Relaxed crystal structures

CaYBiTe2 (P4/nmm), relaxed in r2SCAN+rVV10:
{"group": "P4/nmm", "origin": 2, "cell": {"a": 4.397, "c": 15.742}, "sites": [["Bi", "2a", 0.75, 0.25, 0], ["Y", "2c", 0.25, 0.25, 0.1701], ["Te", "2c", 0.25, 0.25, 0.3885], ["Ca", "2c", 0.25, 0.25, 0.5904], ["Te", "2c", 0.25, 0.25, 0.7851]]}

CaY2Bi2Te3 (P4/nmm), relaxed in r2SCAN+rVV10:
{"group": "P4/nmm", "origin": 2, "cell": {"a": 4.379, "c": 25.078}, "sites": [["Bi", "4f", 0.75, 0.25, 0.1855], ["Y", "2c", 0.25, 0.25, 0.0797], ["Y", "2c", 0.25, 0.25, 0.7075], ["Ca", "2c", 0.25, 0.25, 0.4431], ["Te", "2c", 0.25, 0.25, 0.9536], ["Te", "2c", 0.25, 0.25, 0.3208], ["Te", "2c", 0.25, 0.25, 0.57]]}

LiBaBiTe (P4/nmm), relaxed in r2SCAN+rVV10:
{"group": "P4/nmm", "origin": 2, "cell": {"a": 4.583, "c": 12.094}, "sites": [["Bi", "2a", 0.75, 0.25, 0], ["Li", "2b", 0.75, 0.25, 0.5], ["Ba", "2c", 0.25, 0.25, 0.2346], ["Te", "2c", 0.25, 0.25, 0.6338]]}

KLi2BaBi2Te2 (P4mm), relaxed in r2SCAN+rVV10:
{"group": "P4mm", "cell": {"a": 4.527, "c": 12.537}, "sites": [["Bi", "2c", 0.5, 0, 0], ["Li", "2c", 0.5, 0, 0.5024], ["Ba", "1a", 0, 0, 0.2478], ["Te", "1b", 0.5, 0.5, 0.3582], ["Te", "1a", 0, 0, 0.619], ["K", "1b", 0.5, 0.5, 0.7449]]}

Y2BiSbTe2 (P4/nmm), relaxed in r2SCAN+rVV10:
{"group": "P4/nmm", "origin": 2, "cell": {"a": 4.311, "c": 18.565}, "sites": [["Bi", "2a", 0.75, 0.25, 0], ["Sb", "2b", 0.75, 0.25, 0.5], ["Y", "2c", 0.25, 0.25, 0.1431], ["Y", "2c", 0.25, 0.25, 0.6375], ["Te", "2c", 0.25, 0.25, 0.314], ["Te", "2c", 0.25, 0.25, 0.8101]]}

KY4Bi2Te3 (R-3m), relaxed in r2SCAN+rVV10:
{"group": "R-3m", "cell": {"a": 4.43, "c": 56.766}, "sites": [["K", "3a", 0, 0, 0], ["Te", "3b", 0, 0, 0.5], ["Te", "6c", 0, 0, 0.2921], ["Y", "6c", 0, 0, 0.4047], ["Bi", "6c", 0, 0, 0.1037], ["Y", "6c", 0, 0, 0.1983]]}

CsY4BiTe4 (R-3m), relaxed in r2SCAN:
{"group": "R-3m", "cell": {"a": 4.442, "c": 59.134}, "sites": [["Cs", "3a", 0, 0, 0], ["Bi", "3b", 0, 0, 0.5], ["Te", "6c", 0, 0, 0.2863], ["Y", "6c", 0, 0, 0.4091], ["Te", "6c", 0, 0, 0.1061], ["Y", "6c", 0, 0, 0.1966]]}

NaY4BiTe4 (R-3m), relaxed in r2SCAN:
{"group": "R-3m", "cell": {"a": 4.398, "c": 54.992}, "sites": [["Na", "3a", 0, 0, 0], ["Bi", "3b", 0, 0, 0.5], ["Te", "6c", 0, 0, 0.2969], ["Y", "6c", 0, 0, 0.4014], ["Te", "6c", 0, 0, 0.1009], ["Y", "6c", 0, 0, 0.1993]]}

NaY6Bi2MgTe6 (P3m1), relaxed in r2SCAN+rVV10:
{"group": "P3m1", "cell": {"a": 4.396, "c": 29.226}, "sites": [["Na", "1a", 0, 0, 0], ["Te", "1b", "1/3", "2/3", 0.067], ["Y", "1c", "2/3", "1/3", 0.1261], ["Te", "1a", 0, 0, 0.1874], ["Y", "1b", "1/3", "2/3", 0.2489], ["Bi", "1c", "2/3", "1/3", 0.31], ["Y", "1a", 0, 0, 0.3705], ["Te", "1b", "1/3", "2/3", 0.4329], ["Y", "1c", "2/3", "1/3", 0.4954], ["Bi", "1a", 0, 0, 0.5559], ["Y", "1b", "1/3", "2/3", 0.6171], ["Te", "1c", "2/3", "1/3", 0.6785], ["Y", "1a", 0, 0, 0.7397], ["Te", "1b", "1/3", "2/3", 0.7975], ["Mg", "1b", "1/3", "2/3", 0.8924], ["Te", "1c", "2/3", "1/3", 0.9308]]}

NaLu6Bi2MgTe6 (P3m1), relaxed in r2SCAN:
{"group": "P3m1", "cell": {"a": 4.343, "c": 28.878}, "sites": [["Na", "1a", 0, 0, 0], ["Te", "1b", "1/3", "2/3", 0.0704], ["Lu", "1c", "2/3", "1/3", 0.1284], ["Te", "1a", 0, 0, 0.1891], ["Lu", "1b", "1/3", "2/3", 0.2498], ["Bi", "1c", "2/3", "1/3", 0.3103], ["Lu", "1a", 0, 0, 0.3708], ["Te", "1b", "1/3", "2/3", 0.4318], ["Lu", "1c", "2/3", "1/3", 0.4929], ["Bi", "1a", 0, 0, 0.5533], ["Lu", "1b", "1/3", "2/3", 0.6139], ["Te", "1c", "2/3", "1/3", 0.6745], ["Lu", "1a", 0, 0, 0.735], ["Te", "1b", "1/3", "2/3", 0.7917], ["Mg", "1b", "1/3", "2/3", 0.8882], ["Te", "1c", "2/3", "1/3", 0.9286]]}

CsY7Bi2Te6 (R-3m), relaxed in r2SCAN+rVV10:
{"group": "R-3m", "cell": {"a": 4.417, "c": 90.37}, "sites": [["Cs", "3a", 0, 0, 0], ["Y", "3b", 0, 0, 0.5], ["Te", "6c", 0, 0, 0.3029], ["Y", "6c", 0, 0, 0.3827], ["Bi", "6c", 0, 0, 0.0697], ["Y", "6c", 0, 0, 0.2439], ["Te", "6c", 0, 0, 0.4426], ["Y", "6c", 0, 0, 0.1287], ["Te", "6c", 0, 0, 0.1857]]}

CsY6Bi2Te5 (P3m1), relaxed in r2SCAN:
{"group": "P3m1", "cell": {"a": 4.444, "c": 26.858}, "sites": [["Cs", "1b", "1/3", "2/3", 0], ["Te", "1a", 0, 0, 0.1061], ["Y", "1b", "1/3", "2/3", 0.1703], ["Bi", "1c", "2/3", "1/3", 0.2391], ["Y", "1a", 0, 0, 0.3056], ["Te", "1b", "1/3", "2/3", 0.3724], ["Y", "1c", "2/3", "1/3", 0.438], ["Te", "1a", 0, 0, 0.5018], ["Y", "1b", "1/3", "2/3", 0.5656], ["Te", "1c", "2/3", "1/3", 0.6313], ["Y", "1a", 0, 0, 0.6981], ["Bi", "1b", "1/3", "2/3", 0.7645], ["Y", "1c", "2/3", "1/3", 0.8332], ["Te", "1a", 0, 0, 0.8971]]}

CsY4BiTe4 (R3m), relaxed in r2SCAN:
{"group": "R3m", "cell": {"a": 4.434, "c": 59.386}, "sites": [["Cs", "3a", 0, 0, 0.3333], ["Te", "3a", 0, 0, 0.048], ["Y", "3a", 0, 0, 0.4103], ["Te", "3a", 0, 0, 0.7739], ["Y", "3a", 0, 0, 0.1377], ["Bi", "3a", 0, 0, 0.5009], ["Y", "3a", 0, 0, 0.8642], ["Te", "3a", 0, 0, 0.228], ["Y", "3a", 0, 0, 0.5916], ["Te", "3a", 0, 0, 0.9536]]}

RbY4BiTe4 (R3m), relaxed in r2SCAN+rVV10:
{"group": "R3m", "cell": {"a": 4.401, "c": 57.963}, "sites": [["Rb", "3a", 0, 0, 0.3333], ["Te", "3a", 0, 0, 0.0451], ["Y", "3a", 0, 0, 0.4082], ["Te", "3a", 0, 0, 0.7725], ["Y", "3a", 0, 0, 0.1369], ["Bi", "3a", 0, 0, 0.5009], ["Y", "3a", 0, 0, 0.8649], ["Te", "3a", 0, 0, 0.2293], ["Y", "3a", 0, 0, 0.5936], ["Te", "3a", 0, 0, 0.9565]]}

YBiTe (I4/mmm), relaxed in r2SCAN+rVV10:
{"group": "I4/mmm", "cell": {"a": 4.354, "c": 18.761}, "sites": [["Bi", "4c", 0, 0.5, 0], ["Y", "4e", 0, 0, 0.1435], ["Te", "4e", 0, 0, 0.312]]}

YBiTe (P3m1), relaxed in r2SCAN+rVV10:
{"group": "P3m1", "cell": {"a": 4.385, "c": 18.308}, "sites": [["Te", "1a", 0, 0, 0], ["Y", "1b", "1/3", "2/3", 0.0873], ["Te", "1c", "2/3", "1/3", 0.1937], ["Y", "1a", 0, 0, 0.2976], ["Bi", "1b", "1/3", "2/3", 0.3926], ["Y", "1c", "2/3", "1/3", 0.4998], ["Te", "1a", 0, 0, 0.5887], ["Bi", "1b", "1/3", "2/3", 0.7455], ["Bi", "1c", "2/3", "1/3", 0.8355]]}
